Relaxed crystal structures

WSeS (P-6m2), relaxed in optB86b-vdW:
{"group": "P-6m2", "cell": {"a": 3.231, "c": 12.793}, "sites": [["W", "1c", "1/3", "2/3", 0], ["W", "1f", "2/3", "1/3", 0.5], ["S", "2i", "2/3", "1/3", 0.1216], ["Se", "2h", "1/3", "2/3", 0.3662]]}

WSe2 (R3m), relaxed in optB86b-vdW:
{"group": "R3m", "cell": {"a": 3.303, "c": 19.686}, "sites": [["W", "3a", 0, 0, 0], ["Se", "3a", 0, 0, 0.2478], ["Se", "3a", 0, 0, 0.4189]]}

WTcSb (F-43m), relaxed in optB86b-vdW:
{"group": "F-43m", "cell": {"a": 6.123}, "sites": [["W", "4a", 0, 0, 0], ["Sb", "4b", 0.5, 0.5, 0.5], ["Tc", "4c", 0.25, 0.25, 0.25]]}

W2TcAsSe5 (Cm), relaxed in optB86b-vdW:
{"group": "Cm", "cell": {"a": 5.675, "b": 9.88, "c": 6.755, "beta": 106.06}, "sites": [["Tc", "2a", 0, 0, 0], ["W", "4b", -0.0046, 0.3359, 0.0018], ["As", "2a", 0.4144, 0, 0.2674], ["Se", "4b", 0.4187, 0.3351, 0.2585], ["Se", "2a", 0.2416, 0, 0.7422], ["Se", "4b", 0.2471, 0.3348, 0.7451]]}

W2TcAsSe5 (Cm), relaxed in optB86b-vdW:
{"group": "Cm", "cell": {"a": 17.054, "b": 3.275, "c": 6.809, "beta": 106.17}, "sites": [["Tc", "2a", 0, 0, 0], ["W", "2a", 0.3347, 0, 0.0075], ["W", "2a", 0.6667, 0, 0.0063], ["Se", "2a", 0.1367, 0, 0.2619], ["As", "2a", 0.4749, 0, 0.2643], ["Se", "2a", 0.8079, 0, 0.2665], ["Se", "2a", 0.0831, 0, 0.748], ["Se", "2a", 0.4167, 0, 0.751], ["Se", "2a", 0.7497, 0, 0.7482]]}

W2TcSbSe5 (Cm), relaxed in optB86b-vdW:
{"group": "Cm", "cell": {"a": 5.731, "b": 9.96, "c": 6.914, "beta": 105.58}, "sites": [["Tc", "2a", 0, 0, 0], ["W", "4b", 0.0046, 0.3331, 0.0007], ["Sb", "2a", 0.4262, 0, 0.2946], ["Se", "4b", 0.4217, 0.3346, 0.2519], ["Se", "2a", 0.2525, 0, 0.7562], ["Se", "4b", 0.2574, 0.3344, 0.7508]]}

W2TcAsSe5 (Cm), relaxed in optB86b-vdW:
{"group": "Cm", "cell": {"a": 17.056, "b": 3.275, "c": 7.562, "beta": 120.18}, "sites": [["Tc", "2a", 0, 0, 0], ["W", "2a", 0.6676, 0, 0.0061], ["W", "2a", 0.3344, 0, 0.0036], ["Se", "2a", 0.9498, 0, 0.26], ["As", "2a", 0.6135, 0, 0.2639], ["Se", "2a", 0.2808, 0, 0.2649], ["Se", "2a", 0.8325, 0, 0.7462], ["Se", "2a", 0.5, 0, 0.7506], ["Se", "2a", 0.1654, 0, 0.7459]]}

W2Se3S (P-6m2), relaxed in optB86b-vdW:
{"group": "P-6m2", "cell": {"a": 3.265, "c": 25.923}, "sites": [["W", "1c", "1/3", "2/3", 0], ["W", "2i", "2/3", "1/3", 0.2457], ["W", "1d", "1/3", "2/3", 0.5], ["S", "2i", "2/3", "1/3", 0.0596], ["Se", "2h", "1/3", "2/3", 0.1802], ["Se", "2h", "1/3", "2/3", 0.3113], ["Se", "2i", "2/3", "1/3", 0.4345]]}
